Relaxed structures: Fm-3m RbH(100) on Fm-3m GeTe(100)

1 cell of RbH(100) on 1 of GeTe(100), with [01-1] along [011]; the film is strained by −0.3% and −0.3% in the plane and +0.2% along its normal. The learned potential PET-MAD placed the film on the substrate, for up to three pairs of terminations. DFT then relaxed up to 6 Å on each side of the interface, with the rest of the substrate held and the rest of the film rigid, and the same atoms of each slab alone.

The strained slab of Fm-3m RbH(100) alone (7 H and 7 Rb atoms), relaxed in r2SCAN+rVV10:
14
Lattice="4.2036 0 0 0 4.2036 0 0 0 32" pbc="T T F"
Rb 2.145 0.393 7.053
H 0.039 2.495 7.129
H 2.136 0.403 10.021
Rb 0.037 2.508 10.038
Rb 2.165 0.39 13.002
H 0.063 2.492 13.002
H 2.165 0.39 15.989
Rb 0.063 2.492 15.989
Rb 2.165 0.39 18.977
H 0.063 2.492 18.977
H 2.163 0.392 21.977
Rb 0.073 2.5 21.962
Rb 2.164 0.389 24.947
H 0.058 2.488 24.871
